Relaxed point defects in GaAlSe3 (Cc)

Each is one defect in a periodic cell, named by the atoms that it adds and removes. Nearby atoms may have rearranged, and its site needn't be the most stable one. Unless it was free, the lattice is the bulk crystal's, which may come from another functional.

Ru in place of one Ga atom (Al10Ga9RuSe30, charge +1), relaxed in HSE06:
50
Lattice="-8.7589 0 6.3361 7.9195 5.8582 6.2804 -7.9195 5.8582 -6.2804" pbc="T T T"
Al -5.394 4.869 -3.09
Se -3.28 8.71 -2.459
Se -6.716 6.767 -2.354
Se -9.926 4.926 -2.273
Se -3.252 4.851 -2.211
Ga -6.671 2.921 0.032
Ru -0.032 3.016 -0.022
Al -13.156 6.838 0.026
Ga -3.328 8.767 -0.015
Al -6.447 6.856 0.058
Se -4.301 3.008 0.732
Se -7.633 8.866 0.727
Se -0.975 8.885 0.708
Se -0.915 1.085 0.785
Se -14.443 4.953 0.833
Se -7.771 4.965 0.81
Se -1.097 4.972 0.793
Se -4.292 6.856 0.921
Se -11.043 6.904 0.961
Ga 2.28 2.965 3.149
Ga -4.358 2.949 3.179
Ga -11.036 2.954 3.183
Al -7.449 4.886 3.211
Al -0.845 4.895 3.242
Ga -7.689 8.813 3.17
Ga -1.021 8.836 3.169
Al -4.169 10.726 3.186
Se -5.493 0.906 3.908
Se -8.646 2.844 3.947
Se -1.999 2.862 3.861
Se -8.809 6.761 3.933
Se 4.525 6.763 3.881
Se -5.337 8.723 3.88
Se 1.325 8.723 3.872
Se 1.319 4.893 4.044
Se -2.156 6.806 3.951
Se -5.318 4.868 4.093
Ga -2.068 2.91 6.307
Al -8.525 6.905 6.332
Al 4.719 6.857 6.279
Ga -5.411 8.773 6.327
Al -1.894 6.87 6.364
Se -6.521 2.963 6.998
Se 3.472 4.95 7.049
Se -3.059 8.886 7.026
Se -3.196 4.947 7.072
Se -6.403 6.86 7.235
Se 0.228 6.921 7.305
Al -2.928 4.851 9.48
Se -0.791 4.851 10.366

Ru in place of one Ga atom (Al10Ga9RuSe30, atomic moments summing to 0.8 μB), relaxed in HSE06:
50
Lattice="-8.7589 0 6.3361 7.9195 5.8582 6.2804 -7.9195 5.8582 -6.2804" pbc="T T T"
Al -5.421 4.848 -3.107
Se -6.721 6.747 -2.353
Se -3.283 8.722 -2.439
Se -9.963 4.866 -2.204
Se -3.291 4.87 -2.221
Ga -6.655 2.888 0.025
Ru -0.158 2.881 0.018
Al -6.447 6.853 0.045
Ga -3.331 8.758 0.003
Al -13.184 6.847 0.059
Se -4.289 2.964 0.735
Se -1.099 4.977 0.727
Se -7.647 8.854 0.724
Se -0.979 8.882 0.716
Se -14.448 4.925 0.814
Se -7.739 4.953 0.788
Se -4.305 6.845 0.923
Se -11.043 6.885 0.946
Se -0.913 0.945 1.024
Ga 2.276 2.939 3.127
Al -0.825 4.865 3.147
Ga -4.374 2.946 3.179
Ga -11.007 2.994 3.193
Al -7.487 4.881 3.199
Ga -7.707 8.822 3.168
Ga -1.042 8.813 3.171
Al -4.181 10.712 3.194
Se -5.492 0.895 3.924
Se -8.683 2.929 3.926
Se -2.017 2.868 3.864
Se -8.814 6.78 3.923
Se -2.134 6.758 3.932
Se 4.584 6.78 3.942
Se -5.361 8.715 3.881
Se 1.314 8.703 3.861
Se 1.307 4.862 4.041
Se -5.351 4.858 4.089
Ga -2.087 2.907 6.307
Al -8.546 6.881 6.331
Al -1.884 6.863 6.346
Ga -5.42 8.744 6.329
Al 4.823 6.814 6.355
Se -6.617 2.881 7.032
Se -3.076 8.86 7.03
Se 3.471 4.94 7.057
Se -3.19 4.954 7.086
Se -6.413 6.83 7.224
Se 0.252 6.857 7.24
Al -2.924 4.86 9.499
Se -0.777 4.875 10.359

Ru in place of one Ga atom (Al10Ga9RuSe30, charge -1, atomic moments summing to 1.6 μB), relaxed in HSE06:
50
Lattice="-8.7589 0 6.3361 7.9195 5.8582 6.2804 -7.9195 5.8582 -6.2804" pbc="T T T"
Al -5.435 4.861 -3.113
Se -6.707 6.777 -2.368
Se -3.246 8.734 -2.413
Se -9.975 4.812 -2.176
Se -3.305 4.865 -2.233
Ga -6.663 2.911 0.021
Ru -0.077 2.88 0.011
Al -6.455 6.87 0.029
Ga -3.329 8.783 0.02
Al -13.103 6.86 0.108
Se -4.316 2.99 0.73
Se -1.211 4.92 0.717
Se -7.645 8.867 0.732
Se -0.972 8.861 0.716
Se -14.44 4.944 0.813
Se -7.755 4.971 0.768
Se -10.932 6.816 0.92
Se -4.326 6.873 0.925
Se -1.041 1.002 1.114
Ga 2.338 2.942 3.056
Al -0.84 4.84 3.098
Ga -4.38 2.947 3.174
Ga -10.988 2.995 3.195
Al -7.509 4.872 3.185
Ga -7.714 8.813 3.18
Ga -1.046 8.79 3.161
Al -4.181 10.717 3.194
Se -8.685 2.935 3.888
Se -2.032 2.868 3.886
Se -2.134 6.742 3.931
Se -8.816 6.775 3.94
Se 4.578 6.796 3.95
Se -5.368 8.715 3.885
Se 1.312 8.71 3.857
Se -5.466 0.9 3.964
Se 1.294 4.82 3.997
Se -5.361 4.87 4.056
Ga -2.085 2.91 6.324
Al -1.891 6.847 6.34
Ga -5.456 8.739 6.332
Al -8.612 6.795 6.368
Al 4.816 6.846 6.375
Se -6.389 2.94 7.01
Se -3.107 8.826 7.023
Se 3.446 4.944 7.066
Se -3.197 4.951 7.107
Se -6.456 6.828 7.227
Se 0.254 6.863 7.206
Al -2.922 4.883 9.522
Se -0.768 4.878 10.363

Ru in place of one Ga atom (Al10Ga9RuSe30, charge -2, atomic moments summing to 0.8 μB), relaxed in HSE06:
50
Lattice="-8.7589 0 6.3361 7.9195 5.8582 6.2804 -7.9195 5.8582 -6.2804" pbc="T T T"
Al -5.376 4.838 -3.14
Se -3.249 8.768 -2.461
Se -3.226 5.025 -2.363
Se -6.684 6.763 -2.424
Se -9.936 4.857 -2.272
Ga -6.701 2.909 0.001
Al -6.46 6.856 -0.027
Ga -3.347 8.746 -0.024
Al -13.174 6.865 0.082
Se -4.347 2.927 0.706
Se -1.178 4.924 0.693
Se -7.757 4.98 0.748
Se -7.677 8.837 0.699
Se -0.984 8.849 0.665
Se -14.433 4.908 0.788
Se -10.99 6.831 0.876
Se -4.347 6.857 0.904
Se -1.074 1.007 0.983
Ga 2.329 2.945 3
Al -0.817 4.861 3.08
Ga -1.025 8.801 3.118
Ga -4.366 2.952 3.158
Al -7.441 4.864 3.176
Ga -7.715 8.816 3.15
Al -4.179 10.692 3.193
Se -8.515 2.859 3.662
Se 1.334 8.717 3.832
Se -5.46 0.9 3.925
Se -2.015 2.879 3.85
Se -8.79 6.757 3.907
Se -2.122 6.76 3.86
Se -5.386 8.721 3.873
Se 1.307 4.804 3.998
Se -5.263 4.934 3.983
Se 4.517 6.818 3.959
Ga -10.827 3.053 4.563
Ru -8.978 2.864 6.134
Ga -2.123 2.924 6.301
Al -8.581 6.801 6.333
Al -1.976 6.94 6.302
Ga -5.327 8.711 6.341
Al 4.727 6.734 6.353
Se -6.508 2.933 6.959
Se 3.379 4.86 7.079
Se -3.204 4.964 7.076
Se 0.23 6.809 7.055
Se -3.121 8.785 7.127
Se -6.45 6.83 7.204
Al -2.945 4.95 9.498
Se -0.781 4.879 10.329

Ru in place of one Ga atom (Al10Ga9RuSe30, charge -3), relaxed in HSE06:
50
Lattice="-8.7589 0 6.3361 7.9195 5.8582 6.2804 -7.9195 5.8582 -6.2804" pbc="T T T"
Al -5.387 4.825 -3.139
Se -3.265 8.762 -2.467
Se -3.244 5.01 -2.35
Se -6.663 6.754 -2.385
Se -10.004 4.759 -2.15
Ru -0.464 2.615 -0.1
Al -2.764 1.185 -0.006
Ga -6.676 2.897 0.021
Al -6.429 6.86 0.003
Ga -3.371 8.874 -0.014
Al -13.23 6.882 0.072
Se -1.114 4.887 0.632
Se -4.343 2.979 0.722
Se -7.67 8.843 0.688
Se -0.98 8.853 0.67
Se -14.42 4.884 0.788
Se -7.737 4.983 0.768
Se -11.036 6.863 0.864
Se -4.31 6.935 0.904
Se -0.926 0.703 1.249
Ga 2.312 2.934 2.973
Al -0.815 4.824 3.006
Ga -4.403 2.98 3.148
Ga -1.035 8.801 3.113
Ga -7.716 8.851 3.142
Al -4.17 10.732 3.123
Al -7.494 4.883 3.206
Se -8.516 2.882 3.799
Se -2.042 2.869 3.82
Se -2.099 6.731 3.838
Se 1.327 8.707 3.842
Se -5.383 8.759 3.842
Se -5.471 0.917 3.912
Se -8.809 6.808 3.897
Se 4.464 6.766 3.927
Se 1.276 4.773 4.003
Se -5.307 4.95 4.005
Ga -10.851 3.009 4.467
Ga -2.113 2.921 6.266
Al -8.594 6.798 6.328
Al -1.963 6.923 6.276
Ga -5.302 8.718 6.312
Se -6.688 2.857 6.944
Se 3.525 5.054 7.032
Se -3.192 4.949 7.053
Se 0.229 6.806 7.061
Se -3.105 8.756 7.134
Se -6.443 6.845 7.162
Al -2.977 4.949 9.483
Se -0.81 4.898 10.318

Cl in place of one Se atom (Al10ClGa10Se29, charge +1), relaxed in r2SCAN+rVV10:
50
Lattice="-8.7589 0 6.3361 7.9195 5.8582 6.2804 -7.9195 5.8582 -6.2804" pbc="T T T"
Al -5.422 4.838 -3.106
Se -3.278 8.768 -2.389
Se -6.779 6.75 -2.348
Se -9.952 4.863 -2.207
Se -3.279 4.877 -2.228
Ga -6.654 2.902 0.03
Al -13.124 6.838 0.06
Al -6.468 6.846 0.089
Ga -3.332 8.775 0.075
Se -4.297 3.017 0.728
Se -7.626 8.882 0.717
Se -0.968 8.888 0.715
Se -7.785 4.942 0.797
Se -14.458 4.952 0.819
Se -1.1 4.958 0.757
Se -0.972 0.994 0.926
Se -4.308 6.835 0.924
Se -10.99 6.859 0.959
Ga 2.399 2.738 3.062
Al -0.948 4.848 3.141
Ga -11.052 2.962 3.197
Ga -4.387 2.954 3.166
Al -7.517 4.875 3.216
Ga -7.694 8.83 3.179
Ga -1.02 8.829 3.154
Al -4.182 10.726 3.195
Cl 1.183 4.673 3.839
Se -5.498 0.91 3.937
Se -2.011 2.842 3.889
Se -8.692 2.855 3.886
Se -8.835 6.789 3.935
Se -2.116 6.765 3.944
Se 4.493 6.776 3.918
Se -5.345 8.71 3.882
Se 1.325 8.687 3.86
Se -5.374 4.849 4.115
Ga -8.762 2.893 6.321
Ga -2.074 2.914 6.348
Al -8.554 6.885 6.346
Al 4.795 6.859 6.331
Ga -5.402 8.77 6.329
Al -1.871 6.855 6.371
Se -6.38 3.032 7.017
Se -3.049 8.872 7.032
Se -3.202 4.958 7.093
Se 3.457 4.962 7.058
Se 0.294 6.824 7.191
Se -6.408 6.851 7.216
Al -2.919 4.912 9.5
Se -0.779 4.868 10.386

Cl in place of one Se atom (Al10ClGa10Se29, charge -1), relaxed in r2SCAN+rVV10:
50
Lattice="-8.7589 0 6.3361 7.9195 5.8582 6.2804 -7.9195 5.8582 -6.2804" pbc="T T T"
Al -5.394 4.858 -3.057
Se -3.655 8.865 -2.472
Se -6.776 6.623 -2.305
Se -9.923 4.806 -2.216
Se -3.22 4.865 -2.236
Ga -3.367 8.75 -0.075
Ga -6.654 2.875 0.043
Al -6.442 6.797 0.049
Al -13.115 6.842 0.088
Se -4.284 2.999 0.736
Se -7.612 8.838 0.715
Se -0.995 8.85 0.691
Se -14.431 4.941 0.847
Se -7.774 4.924 0.812
Se -0.947 1.024 0.917
Se -0.979 4.951 0.9
Se -4.299 6.859 0.942
Se -10.964 6.83 0.965
Ga 1.637 3.076 3.023
Ga -11.014 2.951 3.181
Ga -4.289 2.981 3.191
Al -7.492 4.855 3.211
Ga -1.04 8.729 3.16
Ga -7.706 8.81 3.167
Al -4.139 10.713 3.184
Al -0.413 4.755 3.291
Se -5.409 0.912 3.944
Se -8.672 2.858 3.895
Se -1.925 2.876 3.91
Se -2.055 6.646 3.917
Se -8.819 6.762 3.947
Se 4.538 6.79 3.92
Se -5.36 8.732 3.891
Se 1.34 8.709 3.873
Se -5.322 4.905 4.025
Cl 1.181 5.584 4.484
Ga -8.687 2.924 6.318
Ga -2.065 2.882 6.333
Al -1.876 6.827 6.325
Al 4.823 6.857 6.332
Ga -5.403 8.775 6.341
Al -8.549 6.863 6.363
Se -6.34 2.987 6.929
Se -3.054 8.847 7.014
Se -3.201 4.926 7.072
Se 3.508 4.959 7.071
Se -6.393 6.845 7.215
Se 0.184 6.951 7.399
Al -3.04 4.801 9.499
Se -0.867 4.811 10.357

Cl in place of one Se atom (Al10ClGa10Se29, atomic moments summing to 0.7 μB), loosely relaxed in r2SCAN+rVV10:
50
Lattice="-8.7589 0 6.3361 7.9195 5.8582 6.2804 -7.9195 5.8582 -6.2804" pbc="T T T"
Al -5.441 4.828 -3.07
Se -3.093 8.668 -2.408
Se -6.768 6.686 -2.333
Se -3.29 4.845 -2.201
Se -9.95 4.901 -2.214
Ga -6.655 2.881 0.045
Ga 0.038 2.898 0.038
Ga -3.268 8.748 0.011
Al -6.454 6.806 0.052
Al -13.146 6.863 0.082
Se -4.294 2.987 0.732
Se -7.614 8.846 0.708
Se -0.935 8.876 0.749
Se -14.448 4.95 0.841
Se -7.776 4.922 0.821
Se -1.102 4.969 0.775
Se -0.975 0.998 0.94
Se -10.978 6.845 0.918
Se -4.3 6.854 0.921
Ga -11.051 2.947 3.218
Ga -4.368 2.943 3.174
Ga 2.378 2.93 3.231
Al -7.497 4.858 3.231
Al -1.041 5.004 3.184
Ga -7.672 8.822 3.171
Ga -1.025 8.84 3.196
Al -4.176 10.727 3.181
Se -5.484 0.908 3.936
Se -8.698 2.866 3.927
Se -1.992 2.908 3.876
Se 4.523 6.735 3.922
Se -8.8 6.78 3.95
Se -5.333 8.717 3.888
Se 1.321 8.651 3.879
Cl 0.93 5.164 4.003
Se -2.297 6.876 3.972
Se -5.339 4.863 4.082
Ga -2.063 2.914 6.334
Al 4.802 6.834 6.333
Ga -5.401 8.786 6.34
Al -8.537 6.872 6.37
Al -1.904 6.869 6.38
Se -6.376 3.011 7.037
Se 3.483 4.924 7.039
Se -3.185 4.944 7.125
Se -3.052 8.893 7.057
Se -6.377 6.843 7.207
Se 0.246 6.846 7.241
Al -2.863 4.86 9.54
Se -0.698 4.891 10.366

Cl in place of one Se atom (Al10ClGa10Se29, charge -3), loosely relaxed in r2SCAN+rVV10:
50
Lattice="-8.7589 0 6.3361 7.9195 5.8582 6.2804 -7.9195 5.8582 -6.2804" pbc="T T T"
Al -5.5 4.839 -3.044
Se -3.208 8.785 -2.443
Se -6.899 6.598 -2.275
Se -10.027 4.796 -2.167
Se -3.325 4.896 -2.225
Ga -3.341 8.827 -0.095
Al -6.502 6.831 0.045
Ga -6.668 2.956 0.071
Ga 0.182 2.848 0.554
Al -13.213 7.228 0.567
Se -4.314 2.974 0.722
Se -7.632 8.874 0.737
Se -0.984 8.907 0.738
Se -7.887 4.949 0.805
Se -1.284 5.048 0.813
Se -1.17 0.816 0.884
Se -14.429 5.042 0.874
Se -10.928 6.87 0.935
Se -4.342 6.946 0.896
Ga 2.055 2.506 2.391
Al -0.754 4.865 3.141
Ga -4.417 2.912 3.205
Al -7.561 4.845 3.23
Ga -7.706 8.826 3.196
Ga -1.033 8.818 3.165
Al -4.231 10.755 3.175
Ga -10.957 2.995 3.316
Se -5.263 5.099 3.505
Se 1.465 4.518 3.704
Se -2.037 2.916 3.889
Se 4.53 6.795 3.875
Se 1.316 8.626 3.904
Se -5.355 8.719 3.917
Se -8.828 6.796 3.976
Se -2.046 6.756 4.012
Se -5.41 0.896 4.084
Se -8.68 2.94 4.149
Cl -5.623 3.382 6.059
Ga -2.074 2.945 6.334
Al 4.67 6.792 6.302
Al -8.647 6.846 6.415
Al -1.842 6.915 6.417
Ga -5.464 8.829 6.368
Se 3.337 4.917 7.048
Se -3.09 8.874 7.109
Se -3.089 5.016 7.172
Se -6.452 6.869 7.213
Se 0.283 6.917 7.312
Al -2.867 4.87 9.604
Se -0.67 4.934 10.367

Cl in place of one Se atom (Al10ClGa10Se29, charge -2, atomic moments summing to 0.6 μB), relaxed in r2SCAN+rVV10:
50
Lattice="-8.7589 0 6.3361 7.9195 5.8582 6.2804 -7.9195 5.8582 -6.2804" pbc="T T T"
Al -5.435 4.929 -3.058
Se -3.516 8.799 -2.588
Se -6.785 6.728 -2.28
Se -9.994 4.86 -2.22
Se -3.284 4.892 -2.201
Ga -3.352 8.735 -0.182
Al -12.825 6.732 -0.053
Ga -6.634 2.916 0.019
Al -6.463 6.812 0.067
Ga 0.219 2.954 0.61
Se -4.278 2.967 0.692
Se -0.991 8.907 0.673
Se -7.782 4.902 0.828
Se -14.36 5.04 0.822
Se -10.698 6.737 0.843
Se -7.585 8.866 0.76
Se -1.04 0.892 0.949
Se -1.271 5.069 0.861
Se -4.311 6.906 0.934
Ga 1.752 3.122 2.766
Ga -4.375 2.929 3.14
Ga -1.033 8.858 3.125
Al -4.167 10.654 3.081
Al -0.956 5.059 3.237
Ga -7.75 8.797 3.2
Ga -10.937 2.985 3.316
Al -7.564 4.793 3.258
Se -5.318 4.956 3.84
Se 1.325 8.727 3.837
Se -5.436 0.825 3.862
Se -2.025 2.947 3.857
Se 4.524 6.799 3.891
Se -5.396 8.718 3.918
Se -8.848 6.759 3.971
Se -2.26 6.922 4.012
Se -8.685 2.918 4.2
Se 1.129 4.985 4.191
Ga -2.003 2.927 6.304
Al 4.8 6.8 6.304
Al -8.64 6.848 6.404
Al -1.864 6.919 6.398
Ga -5.427 8.765 6.375
Cl -5.584 2.878 6.471
Se 3.444 4.896 6.974
Se -3.134 4.976 7.069
Se -3.082 8.875 7.117
Se -6.453 6.83 7.222
Se 0.268 6.915 7.285
Al -3 4.829 9.501
Se -0.832 4.861 10.351

Cl in place of one Se atom (Al10ClGa10Se29, charge +1), relaxed in HSE06:
50
Lattice="-8.7589 0 6.3361 7.9195 5.8582 6.2804 -7.9195 5.8582 -6.2804" pbc="T T T"
Al -5.412 4.837 -3.119
Se -3.268 8.765 -2.389
Se -6.764 6.742 -2.348
Se -9.958 4.857 -2.2
Se -3.286 4.88 -2.22
Ga -6.652 2.906 0.04
Al -6.464 6.848 0.087
Al -13.115 6.855 0.06
Ga -3.344 8.77 0.072
Se -4.295 3.018 0.732
Se -7.65 8.856 0.737
Se -0.98 8.879 0.706
Se -7.777 4.949 0.796
Se -14.437 4.965 0.809
Se -1.069 4.967 0.759
Se -0.984 0.996 0.923
Se -4.314 6.833 0.929
Se -10.991 6.856 0.969
Ga 2.414 2.723 3.06
Al -0.965 4.849 3.141
Ga -1.024 8.835 3.146
Ga -11.061 2.973 3.19
Ga -4.389 2.96 3.167
Al -7.513 4.864 3.212
Ga -7.694 8.834 3.194
Al -4.182 10.718 3.205
Cl 1.162 4.643 3.822
Se -5.481 0.913 3.939
Se -2.014 2.839 3.89
Se -8.704 2.857 3.883
Se -8.819 6.78 3.924
Se -2.111 6.774 3.948
Se 4.523 6.777 3.915
Se -5.344 8.704 3.885
Se 1.314 8.714 3.872
Se -5.381 4.847 4.119
Ga -8.768 2.889 6.314
Ga -2.09 2.91 6.346
Al -8.542 6.895 6.332
Al 4.792 6.864 6.329
Ga -5.409 8.77 6.327
Al -1.87 6.861 6.374
Se -6.392 3.032 7.02
Se -3.057 8.869 7.027
Se -3.199 4.963 7.081
Se 3.474 4.964 7.072
Se 0.286 6.836 7.202
Se -6.409 6.851 7.215
Al -2.915 4.905 9.485
Se -0.793 4.866 10.395

Cl in place of one Se atom (Al10ClGa10Se29, atomic moments summing to 0.7 μB), relaxed in HSE06:
50
Lattice="-8.7589 0 6.3361 7.9195 5.8582 6.2804 -7.9195 5.8582 -6.2804" pbc="T T T"
Al -5.439 4.82 -3.073
Se -3.095 8.674 -2.405
Se -6.761 6.676 -2.332
Se -3.299 4.835 -2.196
Se -9.954 4.902 -2.211
Ga -6.665 2.885 0.045
Ga 0.034 2.895 0.038
Al -6.45 6.809 0.05
Ga -3.273 8.752 0.011
Al -13.141 6.864 0.074
Se -4.304 2.984 0.73
Se -7.624 8.833 0.717
Se -7.765 4.928 0.824
Se -14.437 4.954 0.84
Se -1.085 4.972 0.776
Se -0.942 8.868 0.752
Se -0.985 1 0.941
Se -10.983 6.857 0.919
Se -4.305 6.862 0.924
Ga -11.05 2.948 3.217
Ga -4.366 2.938 3.171
Ga 2.381 2.915 3.225
Al -7.496 4.856 3.231
Al -1.043 5.005 3.182
Ga -7.674 8.821 3.174
Ga -1.033 8.842 3.195
Al -4.17 10.721 3.182
Se -5.471 0.902 3.933
Se -8.701 2.871 3.931
Se -1.993 2.913 3.876
Se 4.546 6.733 3.92
Se -5.336 8.722 3.887
Se 1.311 8.657 3.882
Cl 0.918 5.162 4.004
Se -8.791 6.777 3.951
Se -2.293 6.877 3.97
Se -5.345 4.849 4.082
Ga -2.068 2.92 6.33
Al 4.802 6.842 6.331
Ga -5.406 8.788 6.335
Al -8.533 6.877 6.366
Al -1.898 6.873 6.375
Se -6.38 3 7.031
Se 3.499 4.93 7.045
Se -3.174 4.952 7.124
Se -3.06 8.879 7.058
Se -6.381 6.853 7.207
Se 0.239 6.857 7.253
Al -2.854 4.855 9.535
Se -0.698 4.89 10.366

Cl in place of one Se atom (Al10ClGa10Se29, charge -1), relaxed in HSE06:
50
Lattice="-8.7589 0 6.3361 7.9195 5.8582 6.2804 -7.9195 5.8582 -6.2804" pbc="T T T"
Al -5.392 4.84 -3.062
Se -3.655 8.855 -2.472
Se -6.756 6.615 -2.311
Se -9.939 4.791 -2.213
Se -3.231 4.867 -2.228
Ga -3.373 8.75 -0.079
Ga -6.669 2.879 0.049
Al -6.437 6.809 0.044
Al -13.105 6.841 0.076
Se -4.299 2.994 0.737
Se -7.631 8.825 0.731
Se -1.008 8.844 0.702
Se -7.761 4.941 0.813
Se -14.423 4.953 0.847
Se -0.951 1.023 0.914
Se -0.963 4.961 0.895
Se -4.306 6.866 0.945
Se -10.968 6.831 0.973
Ga 1.631 3.067 3.023
Ga -11.022 2.959 3.177
Ga -4.294 2.988 3.189
Al -7.483 4.839 3.206
Ga -1.039 8.724 3.166
Ga -7.711 8.814 3.177
Al -4.147 10.705 3.189
Al -0.407 4.75 3.284
Se -5.397 0.916 3.935
Se -8.685 2.86 3.897
Se -1.933 2.888 3.917
Se -2.042 6.642 3.909
Se -8.793 6.749 3.939
Se 4.564 6.787 3.915
Se -5.364 8.723 3.889
Se 1.339 8.701 3.885
Se -5.323 4.91 4.031
Cl 1.168 5.588 4.486
Ga -8.694 2.924 6.319
Ga -2.077 2.884 6.336
Al -1.859 6.837 6.31
Al 4.826 6.867 6.328
Ga -5.406 8.786 6.335
Al -8.55 6.874 6.354
Se -6.348 2.967 6.936
Se -3.059 8.835 7.011
Se -3.176 4.944 7.077
Se 3.527 4.964 7.076
Se -6.401 6.863 7.206
Se 0.181 6.955 7.41
Al -3.038 4.787 9.5
Se -0.873 4.818 10.357

I in place of one Se atom (Al10Ga10ISe29, charge -1), loosely relaxed in r2SCAN+rVV10:
50
Lattice="-8.7589 0 6.3361 7.9195 5.8582 6.2804 -7.9195 5.8582 -6.2804" pbc="T T T"
Ga -4.602 7.385 -3.605
Al -5.569 4.895 -3.083
Se -6.904 6.735 -2.297
Se -3.143 8.911 -2.295
Se -3.403 4.84 -2.161
Se -9.984 4.888 -2.207
Ga -6.713 2.909 0.048
Al -6.512 6.83 0.015
Al -13.247 6.895 0.073
Ga -3.322 8.794 0.068
Se -4.351 3.002 0.733
Se -1.204 4.981 0.723
Se -7.662 8.861 0.74
Se -14.526 4.912 0.796
Se -7.819 4.942 0.836
Se -10.979 6.827 0.758
Se -0.975 8.883 0.772
Se -1.01 1.032 0.922
Se -4.353 6.877 0.907
Al -1.009 4.955 3.129
Ga -11.076 3.019 3.214
Ga -4.414 2.957 3.179
Al -7.534 4.892 3.237
Ga -7.72 8.833 3.181
Ga -1.054 8.829 3.207
Al -4.213 10.754 3.208
Se -5.538 0.925 3.92
Se -8.742 2.905 3.902
Se -2.05 2.913 3.851
I 1.328 4.822 3.949
Se -8.869 6.802 3.949
Se 4.547 6.806 3.908
Se -5.366 8.722 3.87
Se 1.283 8.669 3.886
Se -5.35 4.925 4.013
Se -2.271 6.834 3.953
Ga -2.085 2.947 6.303
Al 4.772 6.871 6.328
Ga -5.482 8.771 6.316
Ga -8.724 2.935 6.361
Al -8.607 6.865 6.37
Al -1.952 6.878 6.365
Se -6.425 3.076 6.938
Se -3.13 8.889 7.043
Se -3.228 4.959 7.128
Se 3.451 4.972 7.082
Se -6.433 6.824 7.179
Se 0.191 6.866 7.233
Al -2.835 4.954 9.533
Se -0.668 4.953 10.343

I in place of one Se atom (Al10Ga10ISe29, atomic moments summing to 0.6 μB), loosely relaxed in r2SCAN+rVV10:
50
Lattice="-8.7589 0 6.3361 7.9195 5.8582 6.2804 -7.9195 5.8582 -6.2804" pbc="T T T"
Ga -4.64 7.536 -3.582
Al -5.589 4.811 -3.096
Se -6.798 6.754 -2.36
Se -3.045 8.854 -2.298
Se -9.968 4.899 -2.208
Se -3.412 4.915 -2.241
Ga 0.013 2.933 0.049
Al -13.279 6.844 -0.047
Al -6.502 6.841 0.017
Ga -6.713 2.905 0.052
Ga -3.331 8.791 0.079
Se -4.345 3.034 0.709
Se -1.191 4.977 0.746
Se -7.69 8.854 0.732
Se -14.541 4.912 0.788
Se -7.813 4.956 0.82
Se -0.984 8.881 0.777
Se -1.015 1.026 0.938
Se -11.126 6.883 0.92
Se -4.356 6.872 0.914
Ga -11.063 3.043 3.203
Ga -4.403 2.97 3.154
Al -7.524 4.901 3.232
Al -0.999 4.921 3.16
Ga -7.718 8.845 3.183
Ga -1.073 8.815 3.209
Al -4.192 10.731 3.181
Se -5.537 0.91 3.84
Se -8.731 2.915 3.92
Se -2.06 2.871 3.885
I 1.363 4.784 3.936
Se 4.53 6.839 3.913
Se 1.268 8.623 3.887
Se -5.361 8.715 3.859
Se -8.846 6.802 3.951
Se -2.269 6.811 3.954
Se -5.367 4.881 4.081
Ga -2.128 2.944 6.337
Al 4.769 6.884 6.332
Ga -5.456 8.774 6.306
Al -8.598 6.871 6.374
Al -1.943 6.884 6.366
Se -6.392 3.002 6.986
Se -3.106 8.908 7.032
Se -3.244 4.978 7.127
Se 3.443 4.971 7.058
Se -6.426 6.843 7.193
Se 0.199 6.862 7.24
Al -2.847 4.989 9.521
Se -0.687 4.955 10.356

I in place of one Se atom (Al10Ga10ISe29, charge -3), loosely relaxed in r2SCAN+rVV10:
50
Lattice="-8.7589 0 6.3361 7.9195 5.8582 6.2804 -7.9195 5.8582 -6.2804" pbc="T T T"
Al -5.406 4.914 -3.059
Se -3.46 8.787 -2.58
Se -3.246 4.897 -2.229
Se -6.764 6.644 -2.195
Se -10.006 4.564 -1.873
Ga -3.378 8.712 -0.196
Al -12.889 6.734 -0.107
Ga -6.659 2.974 -0.004
Al -6.424 6.768 0.129
Ga 0.07 2.38 0.563
Se -4.303 2.974 0.626
Se -1.007 8.876 0.68
Se -7.839 4.932 0.788
Se -14.396 5.066 0.83
Se -7.612 8.781 0.819
Se -1.072 4.916 0.85
Se -10.805 6.759 0.874
Se -4.249 6.848 0.936
Se -1.749 0.515 1.513
Ga 1.44 3.02 2.777
Al -3.555 11.127 2.751
Ga -4.359 3.032 3.098
Ga -0.998 8.806 3.131
Al -7.601 4.814 3.192
Al -0.858 5.036 3.22
Ga -10.926 2.984 3.288
Ga -7.636 8.801 3.291
Se -5.318 5.106 3.634
Se -5.252 0.862 3.757
Se 1.373 8.696 3.824
Se -2.022 2.997 3.899
Se 4.59 6.776 3.899
Se -5.322 8.903 3.902
Se -8.66 2.882 3.98
Se -8.833 6.778 3.987
Se -2.218 6.852 3.972
Se 1.205 4.998 4.208
Ga -2.003 2.91 6.337
Al 4.471 6.652 6.287
Ga -5.459 8.779 6.276
Al -8.64 6.805 6.415
Al -1.842 6.937 6.361
I -5.791 3.262 6.462
Se 3.188 4.725 6.974
Se -3.028 4.994 7.122
Se -3.138 8.819 7.14
Se 0.29 6.937 7.228
Se -6.469 6.911 7.263
Al -2.935 4.791 9.553
Se -0.77 4.89 10.373
